Relaxed structures from a DFT study of Si at the coincidence interface of Cu(111) with C-terminated 3C-SiC(-1-1-1)

They can include metastable forms and reference structures, such as a clean host or a free molecule. Learned potentials proposed many of the starting structures, and made any amorphous part.

A periodic cell (Cu107Si), relaxed in r2SCAN:
108
Lattice="10.727 0 0 0 10.727 0 0 0 10.727" pbc="T T T"
Cu 0.021 -0.001 0
Cu 3.554 0 0
Si 7.151 0 0
Cu 1.786 1.793 0.001
Cu 5.37 1.782 0
Cu 8.932 1.781 0
Cu 3.578 3.573 0
Cu 7.153 3.598 0
Cu 10.723 3.572 0
Cu 1.787 5.363 0
Cu 5.357 5.363 0.001
Cu 8.944 5.364 -0.001
Cu 7.149 7.129 0
Cu 3.579 7.154 0
Cu 10.724 7.154 0
Cu 1.788 8.933 -0.001
Cu 5.369 8.946 0
Cu 8.931 8.945 0
Cu 1.788 -0.001 1.794
Cu 5.37 0 1.783
Cu -0.001 1.788 1.79
Cu 3.576 1.788 1.79
Cu 7.152 1.78 1.782
Cu 1.786 3.577 1.788
Cu 5.363 3.575 1.788
Cu 8.94 3.576 1.789
Cu 0 5.364 1.788
Cu 3.575 5.363 1.788
Cu 7.151 5.364 1.794
Cu 1.788 7.15 1.788
Cu 5.362 7.152 1.789
Cu 8.939 7.152 1.788
Cu 0 8.938 1.788
Cu 3.577 8.938 1.79
Cu 7.151 8.945 1.782
Cu 8.933 10.726 1.782
Cu 3.579 0 3.574
Cu 10.724 -0.001 3.573
Cu 1.787 1.789 3.577
Cu 5.363 1.788 3.575
Cu 8.94 1.788 3.576
Cu 0.001 3.578 3.577
Cu 3.573 3.578 3.577
Cu 7.151 3.572 3.573
Cu 1.787 5.364 3.575
Cu 5.363 5.364 3.576
Cu 8.939 5.364 3.577
Cu 3.574 7.148 3.578
Cu 0.001 7.15 3.577
Cu 7.151 7.154 3.572
Cu 1.788 8.937 3.577
Cu 5.362 8.938 3.576
Cu 8.939 8.938 3.575
Cu 7.151 10.726 3.598
Cu 1.787 0 5.364
Cu 5.358 0 5.364
Cu 8.944 -0.001 5.364
Cu 0 1.789 5.364
Cu 3.574 1.789 5.363
Cu 7.152 1.792 5.364
Cu 1.788 3.577 5.364
Cu 5.362 3.576 5.364
Cu 8.939 3.577 5.363
Cu 0 5.364 5.364
Cu 3.575 5.363 5.363
Cu 7.151 5.363 5.364
Cu 1.787 7.15 5.364
Cu 5.362 7.15 5.364
Cu 8.94 7.15 5.364
Cu 0.001 8.937 5.364
Cu 3.574 8.938 5.363
Cu 7.15 8.934 5.364
Cu 7.151 0.001 7.129
Cu 0.001 3.578 7.15
Cu 1.787 8.938 7.15
Cu 3.578 0 7.154
Cu 10.722 0 7.153
Cu 1.786 1.789 7.15
Cu 5.363 1.789 7.152
Cu 8.94 1.789 7.151
Cu 3.574 3.577 7.15
Cu 7.15 3.572 7.155
Cu 1.788 5.363 7.152
Cu 5.363 5.362 7.15
Cu 8.939 5.363 7.151
Cu 0.001 7.148 7.15
Cu 3.574 7.149 7.15
Cu 7.15 7.155 7.154
Cu 5.362 8.939 7.151
Cu 8.939 8.938 7.152
Cu 1.786 0 8.934
Cu 5.369 0.001 8.945
Cu 8.932 0 8.944
Cu 3.575 1.789 8.939
Cu 7.151 1.781 8.946
Cu 10.725 1.789 8.937
Cu 1.787 3.576 8.939
Cu 5.363 3.575 8.939
Cu 8.939 3.575 8.938
Cu 0 5.364 8.939
Cu 3.574 5.363 8.94
Cu 7.15 5.363 8.934
Cu 1.788 7.15 8.939
Cu 5.361 7.151 8.938
Cu 8.938 7.151 8.939
Cu 3.575 8.939 8.937
Cu 7.15 8.946 8.945
Cu 10.726 8.938 8.938

A periodic cell (Cu108Si), relaxed in r2SCAN:
109
Lattice="10.727 0 0 0 10.727 0 0 0 10.727" pbc="T T T"
Cu 3.613 0.002 0.004
Cu 7.117 0.003 0.004
Si -0.001 1.086 0.003
Cu 5.364 1.809 0.005
Cu 2.027 1.944 0.004
Cu 8.702 1.947 0.007
Cu 0.003 3.568 0.005
Cu 3.65 3.656 0.005
Cu 7.078 3.656 0.006
Cu 1.791 5.372 0.003
Cu 5.364 5.37 0.005
Cu 8.939 5.369 0.006
Cu 3.654 7.082 0.004
Cu 7.076 7.08 0.004
Cu 0 7.185 0.004
Cu 2.036 8.78 0.003
Cu 8.692 8.781 0.003
Cu 5.366 8.931 0.004
Cu 0.001 9.724 0.006
Cu 1.694 0.011 1.697
Cu 9.036 0.013 1.698
Cu 5.366 0.006 1.801
Cu 3.608 1.797 1.827
Cu 7.12 1.797 1.828
Cu 1.827 3.627 1.83
Cu 5.364 3.588 1.824
Cu 8.902 3.625 1.832
Cu 0.001 5.371 1.795
Cu 3.6 5.375 1.82
Cu 7.129 5.375 1.821
Cu 1.821 7.122 1.824
Cu 8.908 7.123 1.825
Cu 5.365 7.162 1.822
Cu 3.602 8.951 1.824
Cu 7.128 8.951 1.827
Cu 0.001 1.943 2.03
Cu 0.001 8.781 2.041
Cu 0.001 0.002 3.617
Cu 3.559 0.009 3.562
Cu 7.171 0.009 3.563
Cu 1.823 1.797 3.612
Cu 5.364 1.781 3.596
Cu 8.908 1.797 3.614
Cu 3.596 3.582 3.6
Cu 7.132 3.583 3.6
Cu 1.817 5.374 3.604
Cu 5.364 5.376 3.6
Cu 8.912 5.374 3.604
Cu 3.594 7.166 3.598
Cu 7.135 7.165 3.599
Cu 1.822 8.951 3.606
Cu 5.365 8.962 3.595
Cu 8.907 8.951 3.606
Cu 0.002 3.655 3.654
Cu 0.001 7.082 3.657
Cu 1.796 0.006 5.368
Cu 5.365 0.008 5.368
Cu 8.932 0.008 5.369
Cu 0.002 1.808 5.367
Cu 3.593 1.781 5.368
Cu 7.137 1.782 5.367
Cu 1.82 3.588 5.367
Cu 5.364 3.576 5.367
Cu 8.91 3.588 5.368
Cu 0.002 5.369 5.368
Cu 3.597 5.376 5.368
Cu 7.132 5.374 5.368
Cu 1.819 7.163 5.368
Cu 5.365 7.172 5.368
Cu 8.911 7.162 5.369
Cu 0 8.932 5.369
Cu 3.593 8.963 5.368
Cu 7.137 8.963 5.368
Cu 0.001 0.005 7.119
Cu 1.822 1.797 7.122
Cu 5.364 1.782 7.139
Cu 8.908 1.798 7.123
Cu 3.596 3.582 7.135
Cu 7.132 3.582 7.135
Cu 0.003 3.655 7.081
Cu 1.817 5.374 7.131
Cu 5.365 5.374 7.136
Cu 8.913 5.372 7.132
Cu 0.001 7.081 7.079
Cu 3.596 7.165 7.138
Cu 7.135 7.164 7.138
Cu 1.823 8.952 7.13
Cu 5.365 8.963 7.141
Cu 8.907 8.951 7.13
Cu 3.558 0.01 7.172
Cu 7.171 0.01 7.174
Cu 0.002 1.946 8.705
Cu 0 8.782 8.695
Cu 5.365 0.008 8.935
Cu 3.609 1.798 8.909
Cu 7.121 1.798 8.91
Cu 1.827 3.626 8.905
Cu 5.364 3.588 8.913
Cu 8.904 3.626 8.906
Cu 0.002 5.369 8.942
Cu 3.6 5.374 8.914
Cu 7.13 5.372 8.916
Cu 1.821 7.122 8.91
Cu 8.908 7.12 8.911
Cu 5.365 7.162 8.914
Cu 3.602 8.951 8.91
Cu 7.127 8.951 8.909
Cu 1.693 0.013 9.038
Cu 9.034 0.015 9.039

A periodic cell (C36Cu90Si37), relaxed in r2SCAN with the first 31 atoms held:
163
Lattice="8.8487 2.1895 0 -6.3205 6.5684 0 0 0 24.6943" pbc="T T T"
C 0.001 0.001 20.831
C 5.888 1.471 20.833
C -2.095 2.19 20.832
C 0.859 2.926 20.833
C 3.794 3.65 20.831
C -1.263 5.11 20.837
C 1.683 5.849 20.832
C 4.634 6.554 20.833
C -3.376 7.291 20.832
Si -0.4 1.711 21.481
Si 2.542 2.426 21.503
Si 5.48 3.178 21.503
Si -2.523 3.886 21.495
Si 0.427 4.63 21.495
Si 3.36 5.346 21.503
Si -4.638 6.063 21.481
Si -1.692 6.813 21.495
Si 1.25 7.556 21.481
Cu 0.001 0.001 23.526
Cu -1.202 2.199 23.702
Cu 1.297 2.203 23.661
Cu 3.759 2.185 23.695
Cu 6.296 2.212 23.661
Cu 2.542 4.413 23.695
Cu 5.08 4.353 23.695
Cu -3.814 6.512 23.702
Cu 3.789 6.536 23.661
Cu 1.228 6.618 23.702
Cu -2.509 4.327 23.794
Cu 0.038 4.422 23.794
Cu -1.317 6.581 23.794
Cu 0.019 1.454 1.053
Cu 2.54 1.451 1.092
Cu 5.061 1.484 1.113
Cu -1.248 3.648 1.122
Cu 1.284 3.638 1.112
Cu 3.795 3.651 1.113
Cu 6.328 3.665 1.092
Cu -5.068 5.829 1.052
Cu -2.534 5.83 1.122
Cu 2.516 5.837 1.091
Cu 5.04 5.831 1.112
Cu -0.002 5.853 1.122
Cu 1.264 8.048 1.053
Cu 1.272 0.723 3.136
Cu 7.596 2.926 3.136
Cu 2.527 7.303 3.136
Cu -2.525 2.923 3.165
Cu 0.016 2.91 3.158
Cu 2.542 2.912 3.17
Cu 5.067 2.932 3.171
Cu -3.799 5.108 3.16
Cu -1.257 5.11 3.17
Cu 1.27 5.107 3.165
Cu 3.787 5.11 3.17
Cu -2.518 7.302 3.165
Cu 0.01 7.313 3.158
Cu 0.01 0.002 5.203
Cu -1.253 2.189 5.22
Cu 1.278 2.179 5.22
Cu 3.807 2.188 5.229
Cu 6.339 2.199 5.219
Cu -2.524 4.384 5.218
Cu 0.009 4.371 5.218
Cu 2.534 4.377 5.229
Cu 5.066 4.386 5.228
Cu -3.784 6.569 5.22
Cu -1.247 6.57 5.217
Cu 1.275 6.572 5.22
Cu 3.79 6.573 5.22
Cu 0.011 1.451 7.287
Cu 2.547 1.457 7.298
Cu 5.087 1.466 7.274
Cu 1.275 3.633 7.275
Cu -1.264 3.654 7.28
Cu 3.806 3.65 7.282
Cu 6.335 3.657 7.298
Cu -5.051 5.848 7.287
Cu 0.02 5.828 7.279
Cu 2.536 5.838 7.297
Cu -2.505 5.852 7.28
Cu 5.058 5.852 7.275
Cu 1.29 8.034 7.287
Cu -0.027 2.926 9.322
Cu -3.751 5.146 9.323
Cu 0.035 7.261 9.322
Cu 1.277 0.747 9.371
Cu -2.558 2.95 9.351
Cu 2.548 2.918 9.351
Cu 5.072 2.927 9.351
Cu 7.589 2.912 9.372
Cu -1.247 5.112 9.362
Cu 1.28 5.056 9.35
Cu 3.805 5.108 9.351
Cu -2.465 7.326 9.352
Cu 2.559 7.294 9.372
Cu -1.373 2.15 11.369
Cu 6.333 2.067 11.367
Cu 1.167 2.253 11.368
Cu -2.505 4.439 11.436
Cu -0.036 4.358 11.436
Cu -1.204 6.538 11.438
Cu 1.376 6.483 11.368
Si -6.308 6.569 11.407
Cu 3.916 6.634 11.367
Cu -3.755 6.698 11.369
Cu 3.795 2.215 11.466
Cu 2.569 4.379 11.464
Cu 5.058 4.362 11.466
C 3.796 3.65 13.229
C -1.26 5.11 13.226
C 0.004 0.002 13.317
C 2.958 0.745 13.284
C 0.83 2.923 13.278
C -4.2 4.393 13.28
C 6.731 4.378 13.282
C 1.698 5.829 13.283
C -0.412 8.015 13.277
Si -0.432 1.717 13.894
Si 2.521 2.442 13.87
Si 5.479 3.151 13.87
Si -2.522 3.892 13.887
Si 0.426 4.627 13.887
Si 3.386 5.358 13.871
Si -4.614 6.089 13.895
Si -1.685 6.812 13.887
Si 1.264 7.525 13.893
C -0.424 1.705 15.793
C 2.53 2.44 15.78
C 5.475 3.161 15.779
C -2.523 3.898 15.788
C 0.419 4.624 15.788
C 3.379 5.351 15.78
C -4.63 6.088 15.794
C -1.681 6.809 15.788
C 1.269 7.539 15.793
Si 1.266 1.223 16.411
Si 4.213 1.947 16.409
Si 7.162 2.675 16.411
Si -0.84 3.408 16.419
Si 2.11 4.141 16.409
Si 5.061 4.864 16.409
Si -2.946 5.597 16.419
Si 0.002 6.326 16.419
Si 2.956 7.054 16.411
C 1.266 1.219 18.307
C 4.211 1.946 18.306
C 7.164 2.677 18.307
C -0.837 3.409 18.312
C 2.11 4.142 18.307
C 5.062 4.863 18.306
C -2.948 5.593 18.312
C -0.001 6.329 18.312
C 2.953 7.055 18.307
Si 0.002 0.001 18.927
Si 5.896 1.465 18.937
Si -2.099 2.191 18.937
Si 0.851 2.922 18.937
Si 3.794 3.65 18.935
Si -1.262 5.11 18.945
Si 1.684 5.844 18.937
Si 4.636 6.564 18.937
Si -3.372 7.295 18.937

A periodic cell (C36Cu90Si37), relaxed in r2SCAN with the first 31 atoms held:
163
Lattice="8.8487 2.1895 0 -6.3205 6.5684 0 0 0 24.6943" pbc="T T T"
C 0.001 0.001 20.831
C 5.888 1.471 20.833
C -2.095 2.19 20.832
C 0.859 2.926 20.833
C 3.794 3.65 20.831
C -1.263 5.11 20.837
C 1.683 5.849 20.832
C 4.634 6.554 20.833
C -3.376 7.291 20.832
Si -0.4 1.711 21.481
Si 2.542 2.426 21.503
Si 5.48 3.178 21.503
Si -2.523 3.886 21.495
Si 0.427 4.63 21.495
Si 3.36 5.346 21.503
Si -4.638 6.063 21.481
Si -1.692 6.813 21.495
Si 1.25 7.556 21.481
Cu 0.001 0.001 23.526
Cu -1.202 2.199 23.702
Cu 1.297 2.203 23.661
Cu 3.759 2.185 23.695
Cu 6.296 2.212 23.661
Cu 2.542 4.413 23.695
Cu 5.08 4.353 23.695
Cu -3.814 6.512 23.702
Cu 3.789 6.536 23.661
Cu 1.228 6.618 23.702
Cu -2.509 4.327 23.794
Cu 0.038 4.422 23.794
Cu -1.317 6.581 23.794
Cu 0.051 1.403 1.045
Cu 2.574 1.4 1.095
Cu 5.093 1.433 1.116
Cu -1.218 3.598 1.118
Cu 1.316 3.59 1.107
Cu 3.828 3.6 1.111
Cu 6.361 3.615 1.092
Cu -5.034 5.779 1.056
Cu -2.501 5.782 1.125
Cu 0.03 5.806 1.123
Cu 2.548 5.789 1.089
Cu 5.072 5.78 1.111
Cu 1.297 8 1.055
Cu 1.332 0.631 3.136
Cu 0.076 2.815 3.15
Cu 7.66 2.83 3.135
Cu 2.591 7.207 3.138
Cu -2.464 2.83 3.162
Cu 2.603 2.819 3.167
Cu 5.129 2.839 3.17
Cu -3.736 5.013 3.16
Cu -1.197 5.016 3.17
Cu 1.329 5.012 3.164
Cu 3.846 5.015 3.167
Cu -2.456 7.208 3.173
Cu 0.071 7.221 3.159
Cu -1.167 2.049 5.211
Cu 1.367 2.047 5.215
Cu 3.902 2.053 5.23
Cu 6.427 2.059 5.224
Cu -2.431 4.244 5.219
Cu 0.1 4.234 5.22
Cu 2.621 4.237 5.231
Cu 5.149 4.25 5.224
Cu -3.694 6.428 5.214
Cu -1.153 6.434 5.221
Cu 1.364 6.433 5.213
Cu 3.882 6.43 5.223
Cu 2.629 8.616 5.207
Cu 0.128 1.267 7.263
Cu 2.666 1.27 7.275
Cu -1.136 3.461 7.279
Cu 1.391 3.459 7.297
Cu 3.92 3.469 7.287
Cu 6.439 3.477 7.285
Cu 0.149 5.649 7.289
Cu -4.925 5.655 7.284
Cu -2.38 5.67 7.27
Cu 2.65 5.655 7.293
Cu 5.187 5.671 7.281
Cu 1.402 7.842 7.287
Cu -1.117 7.851 7.296
Cu 1.417 0.508 9.343
Cu 0.134 2.651 9.334
Cu 2.689 2.661 9.336
Cu 7.707 2.704 9.329
Cu -3.595 4.933 9.33
Cu -1.091 4.861 9.329
Cu 3.974 4.899 9.33
Cu -2.394 2.717 9.364
Cu 5.199 2.705 9.379
Cu 1.445 4.846 9.397
Cu 0.184 7.05 9.352
Cu -2.333 7.085 9.357
Cu 2.703 7.076 9.367
Cu 4.069 6.403 11.348
Cu 6.452 1.806 11.396
Cu -1.192 1.923 11.397
Cu 1.373 1.951 11.423
Cu 0.216 4.039 11.403
Cu 2.836 4.081 11.369
Cu -2.316 4.178 11.427
Cu -0.991 6.204 11.407
Si 1.567 6.213 11.407
Cu -3.606 6.407 11.398
Cu 2.624 8.516 11.363
Cu 3.975 1.893 11.497
Cu 5.259 4.128 11.475
C 0.817 2.969 13.25
C 3.771 3.703 13.245
C -1.284 5.146 13.245
C -0.026 0.048 13.334
C 2.935 0.783 13.256
C 5.873 1.5 13.314
C -2.142 2.235 13.258
C -4.226 4.433 13.288
C 1.653 5.913 13.303
Si -0.447 1.75 13.88
Si 2.506 2.484 13.862
Si 5.454 3.203 13.886
Si -2.551 3.933 13.893
Si 0.393 4.663 13.888
Si 3.364 5.407 13.874
Si -4.655 6.133 13.878
Si -1.71 6.847 13.884
Si 1.236 7.614 13.931
C -0.441 1.743 15.789
C 2.512 2.468 15.773
C 5.458 3.199 15.789
C -2.539 3.927 15.791
C 0.407 4.656 15.786
C 3.355 5.388 15.781
C -4.644 6.119 15.79
C -1.702 6.838 15.788
C 1.246 7.576 15.816
Si 1.249 1.25 16.406
Si 4.196 1.975 16.408
Si 7.146 2.714 16.42
Si -0.855 3.439 16.42
Si 2.095 4.167 16.408
Si 5.042 4.899 16.413
Si -2.964 5.626 16.419
Si -0.018 6.356 16.422
Si 2.94 7.09 16.415
C 1.256 1.237 18.305
C 4.201 1.963 18.306
C 7.154 2.698 18.312
C -0.846 3.428 18.313
C 2.101 4.158 18.305
C 5.05 4.883 18.309
C -2.958 5.609 18.314
C -0.012 6.345 18.314
C 2.943 7.074 18.31
Si -0.007 0.018 18.929
Si 2.94 0.741 18.936
Si 5.888 1.481 18.937
Si -2.109 2.209 18.939
Si 0.842 2.937 18.936
Si 3.786 3.666 18.936
Si -4.222 4.391 18.939
Si -1.272 5.126 18.946
Si 1.676 5.86 18.936

A periodic cell (C36Cu90Si37), relaxed in r2SCAN with the first 31 atoms held:
163
Lattice="8.8487 2.1895 0 -6.3205 6.5684 0 0 0 24.6943" pbc="T T T"
C 0.001 0.001 20.831
C 5.888 1.471 20.833
C -2.095 2.19 20.832
C 0.859 2.926 20.833
C 3.794 3.65 20.831
C -1.263 5.11 20.837
C 1.683 5.849 20.832
C 4.634 6.554 20.833
C -3.376 7.291 20.832
Si -0.4 1.711 21.481
Si 2.542 2.426 21.503
Si 5.48 3.178 21.503
Si -2.523 3.886 21.495
Si 0.427 4.63 21.495
Si 3.36 5.346 21.503
Si -4.638 6.063 21.481
Si -1.692 6.813 21.495
Si 1.25 7.556 21.481
Cu 0.001 0.001 23.526
Cu -1.202 2.199 23.702
Cu 1.297 2.203 23.661
Cu 3.759 2.185 23.695
Cu 6.296 2.212 23.661
Cu 2.542 4.413 23.695
Cu 5.08 4.353 23.695
Cu -3.814 6.512 23.702
Cu 3.789 6.536 23.661
Cu 1.228 6.618 23.702
Cu -2.509 4.327 23.794
Cu 0.038 4.422 23.794
Cu -1.317 6.581 23.794
Cu -5.097 5.882 1.048
Cu 1.237 8.099 1.049
Cu -0.008 1.508 1.058
Cu 2.512 1.503 1.089
Cu 5.033 1.535 1.108
Cu -1.274 3.7 1.126
Cu 1.257 3.69 1.114
Cu 3.767 3.705 1.11
Cu 6.301 3.72 1.092
Cu -2.563 5.881 1.118
Cu -0.027 5.903 1.12
Cu 2.488 5.889 1.094
Cu 5.012 5.885 1.115
Cu 1.218 0.824 3.134
Cu 7.543 3.026 3.136
Cu 2.475 7.406 3.132
Cu -2.579 3.023 3.17
Cu -0.037 3.011 3.166
Cu 2.491 3.011 3.167
Cu 5.014 3.033 3.166
Cu -3.852 5.209 3.157
Cu -1.31 5.209 3.17
Cu 1.219 5.204 3.167
Cu 3.733 5.209 3.171
Cu -2.57 7.401 3.161
Cu -0.041 7.411 3.152
Cu -0.069 0.153 5.208
Cu -1.331 2.339 5.22
Cu 1.203 2.329 5.217
Cu 3.733 2.335 5.228
Cu 6.261 2.343 5.212
Cu -2.598 4.529 5.218
Cu -0.068 4.521 5.228
Cu 2.458 4.514 5.233
Cu 4.98 4.532 5.233
Cu -3.864 6.719 5.212
Cu -1.326 6.719 5.214
Cu 1.199 6.712 5.21
Cu 3.713 6.72 5.212
Cu -0.086 1.663 7.284
Cu 2.442 1.663 7.292
Cu 4.987 1.662 7.279
Cu -1.359 3.848 7.296
Cu 1.167 3.827 7.298
Cu 3.703 3.838 7.306
Cu 6.233 3.853 7.278
Cu -5.152 6.04 7.277
Cu -2.622 6.048 7.264
Cu -0.088 6.033 7.279
Cu 2.439 6.019 7.278
Cu 4.959 6.049 7.276
Cu 1.185 8.218 7.269
Cu 1.158 0.979 9.342
Cu 3.724 1.007 9.334
Cu 7.473 3.132 9.321
Cu -2.675 3.185 9.347
Cu 1.137 5.34 9.332
Cu 3.69 5.346 9.348
Cu -3.901 5.391 9.347
Cu -1.412 5.382 9.33
Cu 2.436 7.511 9.342
Cu -0.152 3.16 9.387
Cu 2.404 3.168 9.389
Cu 4.979 3.173 9.363
Cu -0.08 7.526 9.351
Cu -0.055 0.248 11.354
Cu -1.493 2.386 11.355
Cu 6.22 2.371 11.41
Si 1.019 2.533 11.408
Cu 3.638 2.579 11.43
Cu -0.252 4.683 11.364
Cu 2.344 4.701 11.416
Cu 1.195 6.797 11.411
Cu -1.367 6.895 11.431
Cu 3.762 6.858 11.403
Cu -3.865 7.02 11.377
Cu 4.915 4.64 11.486
Cu -2.668 4.725 11.453
C -1.239 5.064 13.237
C 1.715 5.781 13.244
C 0.889 2.844 13.301
C 3.827 3.611 13.265
C -4.175 4.342 13.257
C 6.772 4.332 13.291
C -3.329 7.263 13.312
C -0.391 7.972 13.257
C 2.558 8.707 13.328
Si -0.404 1.638 13.904
Si 2.582 2.387 13.916
Si 5.51 3.112 13.877
Si -2.497 3.844 13.88
Si 0.448 4.579 13.869
Si 3.403 5.318 13.867
Si -4.602 6.045 13.884
Si -1.653 6.765 13.897
Si 1.296 7.492 13.879
C -0.4 1.673 15.801
C 2.555 2.407 15.804
C 5.501 3.127 15.785
C -2.506 3.865 15.784
C 0.441 4.587 15.775
C 3.394 5.324 15.776
C -4.608 6.051 15.794
C -1.659 6.778 15.795
C 1.284 7.501 15.787
Si 1.287 1.186 16.417
Si 4.239 1.915 16.421
Si 7.184 2.641 16.413
Si -0.824 3.377 16.415
Si 2.128 4.113 16.411
Si 5.078 4.835 16.406
Si -2.929 5.565 16.419
Si 0.022 6.292 16.417
Si 2.972 7.026 16.41
C 1.278 1.2 18.312
C 4.225 1.927 18.314
C 7.176 2.657 18.309
C -0.826 3.391 18.31
C 2.12 4.125 18.308
C 5.072 4.846 18.305
C -2.937 5.574 18.313
C 0.011 6.308 18.311
C 2.963 7.037 18.307
Si -2.09 2.175 18.935
Si 0.86 2.906 18.936
Si 3.804 3.635 18.936
Si -1.252 5.094 18.944
Si 1.694 5.829 18.938
Si 4.645 6.548 18.936
Si -3.361 7.278 18.939
Si -0.412 8.016 18.939
Si 2.54 8.742 18.93

A periodic cell (C36Cu90Si37), relaxed in r2SCAN with the first 31 atoms held:
163
Lattice="8.8487 2.1895 0 -6.3205 6.5684 0 0 0 24.6943" pbc="T T T"
C 0.001 0.001 20.831
C 5.888 1.471 20.833
C -2.095 2.19 20.832
C 0.859 2.926 20.833
C 3.794 3.65 20.831
C -1.263 5.11 20.837
C 1.683 5.849 20.832
C 4.634 6.554 20.833
C -3.376 7.291 20.832
Si -0.4 1.711 21.481
Si 2.542 2.426 21.503
Si 5.48 3.178 21.503
Si -2.523 3.886 21.495
Si 0.427 4.63 21.495
Si 3.36 5.346 21.503
Si -4.638 6.063 21.481
Si -1.692 6.813 21.495
Si 1.25 7.556 21.481
Cu 0.001 0.001 23.526
Cu -1.202 2.199 23.702
Cu 1.297 2.203 23.661
Cu 3.759 2.185 23.695
Cu 6.296 2.212 23.661
Cu 2.542 4.413 23.695
Cu 5.08 4.353 23.695
Cu -3.814 6.512 23.702
Cu 3.789 6.536 23.661
Cu 1.228 6.618 23.702
Cu -2.509 4.327 23.794
Cu 0.038 4.422 23.794
Cu -1.317 6.581 23.794
Cu 0.027 1.448 1.05
Cu 2.549 1.445 1.093
Cu 5.068 1.477 1.115
Cu -1.24 3.642 1.122
Cu 1.292 3.633 1.111
Cu 3.803 3.645 1.111
Cu 6.336 3.661 1.092
Cu -5.06 5.823 1.052
Cu -2.526 5.825 1.123
Cu 0.006 5.849 1.121
Cu 2.523 5.832 1.09
Cu 5.047 5.826 1.112
Cu 1.272 8.042 1.052
Cu 1.287 0.715 3.133
Cu 7.611 2.916 3.133
Cu 2.542 7.294 3.134
Cu -2.513 2.916 3.164
Cu 0.029 2.9 3.156
Cu 2.559 2.906 3.17
Cu 5.082 2.924 3.169
Cu -3.784 5.099 3.16
Cu -1.242 5.102 3.17
Cu 1.283 5.097 3.164
Cu 3.798 5.1 3.167
Cu -2.505 7.293 3.169
Cu 0.024 7.304 3.158
Cu -1.237 2.18 5.212
Cu 1.304 2.17 5.213
Cu 3.835 2.179 5.233
Cu 6.362 2.185 5.22
Cu -2.499 4.374 5.222
Cu 0.031 4.358 5.22
Cu 2.556 4.367 5.238
Cu 5.082 4.374 5.225
Cu -6.288 6.558 5.202
Cu -3.765 6.555 5.222
Cu -1.227 6.561 5.219
Cu 1.296 6.557 5.215
Cu 3.814 6.558 5.218
Cu 2.578 1.442 7.285
Cu 5.119 1.449 7.289
Cu 0.039 1.459 7.256
Cu -1.234 3.636 7.289
Cu 1.304 3.623 7.285
Cu 3.829 3.636 7.296
Cu 6.356 3.638 7.284
Cu -5.027 5.823 7.284
Cu -2.486 5.836 7.285
Cu 0.031 5.808 7.275
Cu 2.564 5.829 7.305
Cu 5.101 5.825 7.277
Cu 1.318 8.01 7.282
Cu 1.309 0.719 9.339
Cu 0.012 2.886 9.344
Cu 7.622 2.899 9.335
Cu -3.737 5.129 9.339
Cu -2.517 2.919 9.361
Cu 2.574 2.888 9.36
Cu 5.106 2.91 9.36
Cu 1.308 5.04 9.353
Cu -1.217 5.091 9.36
Cu 3.828 5.098 9.367
Cu -2.438 7.303 9.358
Cu 0.093 7.256 9.351
Si 2.588 7.276 9.355
Cu -6.289 6.539 11.343
Cu -1.332 2.136 11.386
Cu 6.34 2.071 11.399
Cu 1.211 2.223 11.392
Cu 0.004 4.327 11.441
Cu -2.47 4.427 11.439
Cu -1.152 6.512 11.444
Cu 1.418 6.451 11.366
Cu 3.942 6.614 11.377
Cu -3.705 6.677 11.387
Cu 3.824 2.193 11.481
Cu 2.609 4.342 11.489
Cu 5.101 4.35 11.48
C 3.792 3.654 13.24
C -1.264 5.114 13.23
C -0.002 0.007 13.326
C 2.955 0.75 13.289
C 0.826 2.932 13.278
C -4.202 4.395 13.286
C 6.722 4.384 13.278
C 1.693 5.831 13.287
C -0.421 8.016 13.287
Si -0.431 1.705 13.878
Si 2.516 2.446 13.875
Si 5.475 3.155 13.876
Si -2.527 3.896 13.891
Si 0.422 4.633 13.893
Si 3.382 5.364 13.876
Si -4.637 6.097 13.879
Si -1.691 6.815 13.893
Si 1.272 7.541 13.879
C -0.428 1.712 15.79
C 2.526 2.443 15.782
C 5.473 3.164 15.782
C -2.525 3.901 15.791
C 0.416 4.628 15.792
C 3.376 5.355 15.783
C -4.63 6.09 15.792
C -1.685 6.811 15.792
C 1.263 7.54 15.792
Si 1.261 1.223 16.407
Si 4.21 1.949 16.41
Si 7.162 2.678 16.407
Si -0.843 3.41 16.419
Si 2.107 4.144 16.41
Si 5.059 4.868 16.41
Si -2.951 5.6 16.419
Si 0 6.33 16.42
Si 2.952 7.061 16.408
C 1.264 1.221 18.306
C 4.209 1.948 18.308
C 7.162 2.679 18.306
C -0.839 3.411 18.314
C 2.108 4.143 18.308
C 5.061 4.865 18.308
C -2.95 5.594 18.314
C -0.003 6.331 18.314
C 2.951 7.057 18.307
Si 0 0.003 18.926
Si 5.896 1.467 18.936
Si -2.1 2.192 18.936
Si 0.849 2.924 18.936
Si 3.793 3.652 18.935
Si -1.264 5.112 18.944
Si 1.683 5.847 18.936
Si 4.633 6.566 18.936
Si -3.374 7.296 18.936
